Relaxed structures from a DFT study of Mo((CH3)3CN) adsorbed on Mo(110)

They can include metastable forms and reference structures, such as a clean host or a free molecule. Learned potentials proposed many of the starting structures, and made any amorphous part.

A slab (C4H9Mo65N), relaxed in rev-vdW-DF2 with the first 32 atoms held:
79
Lattice="10.9074 0 0 -3.6358 10.2836 0 0 0 25" pbc="T T F"
Mo 0 0 6
Mo 2.727 0 6
Mo 5.454 0 6
Mo 8.181 0 6
Mo -0.909 2.571 6
Mo 1.818 2.571 6
Mo 4.545 2.571 6
Mo 7.272 2.571 6
Mo -1.818 5.142 6
Mo 0.909 5.142 6
Mo 3.636 5.142 6
Mo 6.363 5.142 6
Mo -2.727 7.713 6
Mo 0 7.713 6
Mo 2.727 7.713 6
Mo 5.454 7.713 6
Mo 0.909 1.285 8.226
Mo 3.636 1.285 8.226
Mo 6.363 1.285 8.226
Mo 9.089 1.285 8.226
Mo 0 3.856 8.226
Mo 2.727 3.856 8.226
Mo 5.454 3.856 8.226
Mo 8.181 3.856 8.226
Mo -0.909 6.427 8.226
Mo 1.818 6.427 8.226
Mo 4.545 6.427 8.226
Mo 7.272 6.427 8.226
Mo -1.818 8.998 8.226
Mo 0.909 8.998 8.226
Mo 3.636 8.998 8.226
Mo 6.363 8.998 8.226
Mo 7.259 2.531 10.439
Mo 0.926 5.16 10.441
Mo 0.022 7.743 10.436
Mo 4.553 10.259 10.443
Mo 2.721 0.012 10.455
Mo 5.453 0 10.464
Mo 10.902 -0.001 10.473
Mo 1.804 2.582 10.476
Mo 4.531 2.574 10.461
Mo 9.979 2.57 10.495
Mo -1.815 5.132 10.455
Mo 3.638 5.147 10.453
Mo 6.355 5.127 10.458
Mo -2.716 7.714 10.458
Mo 2.741 7.713 10.466
Mo 5.466 7.709 10.469
Mo 0.993 1.226 12.619
Mo 3.644 1.283 12.611
Mo 6.356 1.276 12.566
Mo 2.665 3.852 12.618
Mo 5.409 3.868 12.609
Mo 1.851 6.406 12.613
Mo 4.56 6.429 12.617
Mo -0.878 6.453 12.6
Mo -1.833 8.989 12.633
Mo 0.899 8.982 12.572
Mo 3.668 9.014 12.597
Mo 6.358 9.032 12.61
Mo 9.136 1.342 12.686
Mo 0.017 3.829 12.731
Mo 8.068 3.828 12.658
Mo 7.277 6.417 12.682
N 9.497 3.027 14.148
Mo 9.022 5.192 14.405
H 0.031 0.898 15.107
H 8.403 0.786 15.398
H 0.903 2.418 15.496
C 9.633 2.576 15.591
C 0.033 1.795 15.758
H 7.489 2.259 15.81
C 8.431 1.717 15.989
H -0.415 4.519 16.199
C -1.211 3.806 16.517
H 8.712 4.319 16.604
H 0.148 1.445 16.797
H 8.489 1.444 17.055
H -0.952 3.512 17.545

A slab (C4H9Mo65N), relaxed in rev-vdW-DF2 with the first 32 atoms held:
79
Lattice="10.9074 0 0 -3.6358 10.2836 0 0 0 25" pbc="T T F"
Mo 0 0 6
Mo 2.727 0 6
Mo 5.454 0 6
Mo 8.181 0 6
Mo -0.909 2.571 6
Mo 1.818 2.571 6
Mo 4.545 2.571 6
Mo 7.272 2.571 6
Mo -1.818 5.142 6
Mo 0.909 5.142 6
Mo 3.636 5.142 6
Mo 6.363 5.142 6
Mo -2.727 7.713 6
Mo 0 7.713 6
Mo 2.727 7.713 6
Mo 5.454 7.713 6
Mo 0.909 1.285 8.226
Mo 3.636 1.285 8.226
Mo 6.363 1.285 8.226
Mo 9.089 1.285 8.226
Mo 0 3.856 8.226
Mo 2.727 3.856 8.226
Mo 5.454 3.856 8.226
Mo 8.181 3.856 8.226
Mo -0.909 6.427 8.226
Mo 1.818 6.427 8.226
Mo 4.545 6.427 8.226
Mo 7.272 6.427 8.226
Mo -1.818 8.998 8.226
Mo 0.909 8.998 8.226
Mo 3.636 8.998 8.226
Mo 6.363 8.998 8.226
Mo 3.647 5.164 10.44
Mo 6.384 5.173 10.436
Mo -0.942 10.258 10.44
Mo 7.246 10.283 10.443
Mo 8.173 0.011 10.469
Mo -0.908 2.566 10.473
Mo 1.824 2.552 10.494
Mo 4.534 2.57 10.455
Mo 7.269 2.582 10.458
Mo -1.805 5.14 10.455
Mo 0.924 5.133 10.476
Mo -2.727 7.712 10.464
Mo 0.007 7.701 10.461
Mo 2.731 7.717 10.453
Mo 5.449 7.727 10.466
Mo 1.807 10.271 10.459
Mo 9.123 1.292 12.61
Mo 8.176 3.839 12.633
Mo -0.085 3.916 12.62
Mo 5.467 3.895 12.599
Mo -0.914 6.434 12.611
Mo 1.834 6.367 12.618
Mo 7.26 6.413 12.572
Mo 4.514 6.451 12.613
Mo -1.825 8.989 12.566
Mo 0.935 8.959 12.609
Mo 3.632 9.013 12.617
Mo 6.367 9.034 12.597
Mo 3.646 1.169 12.659
Mo 0.946 1.347 12.684
Mo 6.351 1.288 12.683
Mo 2.696 3.863 12.73
N 2.413 2.251 14.147
Mo 4.612 2.525 14.405
H -0.083 2.881 15.1
H 0.681 0.461 15.4
H 1.047 4.223 15.486
C 1.941 2.232 15.589
H 2.376 0.109 15.82
C 0.758 3.192 15.751
C 1.544 0.809 15.993
H 3.471 3.706 16.19
C 3.073 2.718 16.514
H 3.891 1.968 16.607
H 0.389 3.184 16.789
H 1.264 0.776 17.058
H 2.707 2.865 17.541

A slab (C4H9Mo65N), relaxed in rev-vdW-DF2 with the first 32 atoms held:
79
Lattice="10.9074 0 0 -3.6358 10.2836 0 0 0 25" pbc="T T F"
Mo 0 0 6
Mo 2.727 0 6
Mo 5.454 0 6
Mo 8.181 0 6
Mo -0.909 2.571 6
Mo 1.818 2.571 6
Mo 4.545 2.571 6
Mo 7.272 2.571 6
Mo -1.818 5.142 6
Mo 0.909 5.142 6
Mo 3.636 5.142 6
Mo 6.363 5.142 6
Mo -2.727 7.713 6
Mo 0 7.713 6
Mo 2.727 7.713 6
Mo 5.454 7.713 6
Mo 0.909 1.285 8.226
Mo 3.636 1.285 8.226
Mo 6.363 1.285 8.226
Mo 9.089 1.285 8.226
Mo 0 3.856 8.226
Mo 2.727 3.856 8.226
Mo 5.454 3.856 8.226
Mo 8.181 3.856 8.226
Mo -0.909 6.427 8.226
Mo 1.818 6.427 8.226
Mo 4.545 6.427 8.226
Mo 7.272 6.427 8.226
Mo -1.818 8.998 8.226
Mo 0.909 8.998 8.226
Mo 3.636 8.998 8.226
Mo 6.363 8.998 8.226
Mo 6.389 5.143 10.443
Mo 3.669 5.167 10.44
Mo -0.92 10.261 10.441
Mo 7.25 10.252 10.436
Mo 5.439 0.009 10.476
Mo 8.168 0.002 10.454
Mo -0.906 2.56 10.458
Mo 1.829 2.572 10.455
Mo 4.539 2.59 10.495
Mo 7.271 2.576 10.473
Mo -1.811 5.131 10.469
Mo 0.92 5.154 10.458
Mo -2.722 7.699 10.466
Mo -0.004 7.709 10.453
Mo 2.72 7.724 10.461
Mo 5.454 7.713 10.464
Mo 0.896 1.247 12.599
Mo 6.448 1.226 12.618
Mo 9.094 1.302 12.633
Mo 8.147 3.85 12.61
Mo -0.905 6.413 12.617
Mo 4.552 6.436 12.566
Mo 7.267 6.392 12.597
Mo 1.792 6.466 12.609
Mo -1.786 8.974 12.613
Mo 3.641 8.992 12.611
Mo 6.375 9.013 12.572
Mo 0.893 9.059 12.618
Mo 3.668 1.279 12.731
Mo 5.416 3.794 12.685
Mo 0.012 3.854 12.682
Mo 2.715 3.972 12.658
N 3.947 2.893 14.148
Mo 1.749 2.617 14.405
H 6.454 2.314 15.108
H 5.635 4.715 15.411
H 5.352 0.947 15.481
C 4.415 2.917 15.591
C 5.617 1.982 15.754
H 3.932 5.029 15.826
C 4.779 4.347 16.001
H 2.91 1.412 16.177
C 3.29 2.403 16.511
H 2.458 3.137 16.611
H 5.981 1.991 16.794
H 5.053 4.383 17.067
H 3.658 2.254 17.537

A slab (C4H9Mo65N), relaxed in rev-vdW-DF2 with the first 32 atoms held:
79
Lattice="10.9074 0 0 -3.6358 10.2836 0 0 0 25" pbc="T T F"
Mo 0 0 6
Mo 2.727 0 6
Mo 5.454 0 6
Mo 8.181 0 6
Mo -0.909 2.571 6
Mo 1.818 2.571 6
Mo 4.545 2.571 6
Mo 7.272 2.571 6
Mo -1.818 5.142 6
Mo 0.909 5.142 6
Mo 3.636 5.142 6
Mo 6.363 5.142 6
Mo -2.727 7.713 6
Mo 0 7.713 6
Mo 2.727 7.713 6
Mo 5.454 7.713 6
Mo 0.909 1.285 8.226
Mo 3.636 1.285 8.226
Mo 6.363 1.285 8.226
Mo 9.089 1.285 8.226
Mo 0 3.856 8.226
Mo 2.727 3.856 8.226
Mo 5.454 3.856 8.226
Mo 8.181 3.856 8.226
Mo -0.909 6.427 8.226
Mo 1.818 6.427 8.226
Mo 4.545 6.427 8.226
Mo 7.272 6.427 8.226
Mo -1.818 8.998 8.226
Mo 0.909 8.998 8.226
Mo 3.636 8.998 8.226
Mo 6.363 8.998 8.226
Mo 8.198 0.018 10.441
Mo 7.294 2.602 10.436
Mo 0.916 5.117 10.443
Mo -0.013 7.673 10.44
Mo 0.002 0.005 10.453
Mo -0.895 2.571 10.466
Mo 1.83 2.568 10.469
Mo 4.556 2.571 10.458
Mo -1.819 5.142 10.464
Mo 3.631 5.141 10.473
Mo 6.357 5.153 10.455
Mo 2.707 7.712 10.494
Mo 5.44 7.723 10.476
Mo 8.167 7.715 10.461
Mo -0.917 10.269 10.459
Mo 1.821 10.273 10.455
Mo 0.924 1.286 12.617
Mo 6.394 1.31 12.6
Mo 9.122 1.263 12.613
Mo 5.439 3.846 12.632
Mo 8.171 3.84 12.572
Mo 0.032 3.872 12.598
Mo 2.722 3.889 12.609
Mo -0.915 6.418 12.566
Mo 4.63 6.366 12.618
Mo 7.279 6.425 12.611
Mo -1.864 9.01 12.609
Mo 6.3 8.993 12.618
Mo 3.642 1.275 12.683
Mo 1.863 6.483 12.684
Mo 0.796 8.97 12.659
Mo 3.652 8.969 12.731
N 2.224 8.167 14.148
Mo 5.39 0.048 14.405
H 3.569 5.97 15.101
H 1.033 5.992 15.415
H 4.521 7.447 15.471
C 2.356 7.716 15.59
C 3.623 6.868 15.747
H 0.201 7.51 15.834
C 1.115 6.92 16.005
H 3.309 9.622 16.164
C 2.496 8.945 16.509
H 1.536 9.5 16.62
H 3.734 6.52 16.786
H 1.171 6.648 17.071
H 2.765 8.643 17.532

A slab (C4H9Mo65N), relaxed in rev-vdW-DF2 with the first 32 atoms held:
79
Lattice="10.9074 0 0 -3.6358 10.2836 0 0 0 25" pbc="T T F"
Mo 0 0 6
Mo 2.727 0 6
Mo 5.454 0 6
Mo 8.181 0 6
Mo -0.909 2.571 6
Mo 1.818 2.571 6
Mo 4.545 2.571 6
Mo 7.272 2.571 6
Mo -1.818 5.142 6
Mo 0.909 5.142 6
Mo 3.636 5.142 6
Mo 6.363 5.142 6
Mo -2.727 7.713 6
Mo 0 7.713 6
Mo 2.727 7.713 6
Mo 5.454 7.713 6
Mo 0.909 1.285 8.226
Mo 3.636 1.285 8.226
Mo 6.363 1.285 8.226
Mo 9.089 1.285 8.226
Mo 0 3.856 8.226
Mo 2.727 3.856 8.226
Mo 5.454 3.856 8.226
Mo 8.181 3.856 8.226
Mo -0.909 6.427 8.226
Mo 1.818 6.427 8.226
Mo 4.545 6.427 8.226
Mo 7.272 6.427 8.226
Mo -1.818 8.998 8.226
Mo 0.909 8.998 8.226
Mo 3.636 8.998 8.226
Mo 6.363 8.998 8.226
Mo 0.03 0.025 10.445
Mo 2.732 0.018 10.443
Mo 0.91 5.137 10.449
Mo 3.619 5.117 10.439
Mo 5.454 7.703 10.441
Mo 5.453 0 10.459
Mo 8.183 0.011 10.464
Mo 1.82 2.573 10.464
Mo 4.552 2.564 10.467
Mo 7.269 2.573 10.458
Mo 9.994 2.579 10.461
Mo 6.341 5.137 10.454
Mo 9.073 5.148 10.479
Mo -2.723 7.721 10.496
Mo -0.006 7.72 10.471
Mo 2.721 7.702 10.454
Mo 0.903 1.234 12.588
Mo 3.608 1.262 12.591
Mo 6.355 1.286 12.621
Mo 9.045 1.324 12.62
Mo 0.004 3.853 12.597
Mo 2.735 3.872 12.575
Mo 5.489 3.856 12.611
Mo 8.18 3.869 12.605
Mo -0.835 6.365 12.65
Mo 4.556 6.424 12.628
Mo 1.792 6.456 12.62
Mo 0.93 8.994 12.602
Mo 6.303 9.052 12.619
Mo -1.848 8.954 12.698
Mo 3.577 9.026 12.675
Mo 7.3 6.475 12.785
N -2.105 7.307 14.018
Mo 5.386 7.787 14.409
C -1.989 7.317 15.506
H 0.015 8.171 15.512
H -0.55 5.68 15.575
H -1.287 9.387 15.612
H 8.658 5.157 15.688
H 7.179 8.611 15.734
H 6.849 6.803 15.946
C -0.976 8.383 15.946
C -1.535 5.936 15.998
C 7.555 7.644 16.137
H -0.88 8.395 17.043
H -1.453 5.929 17.097
H 7.629 7.754 17.23
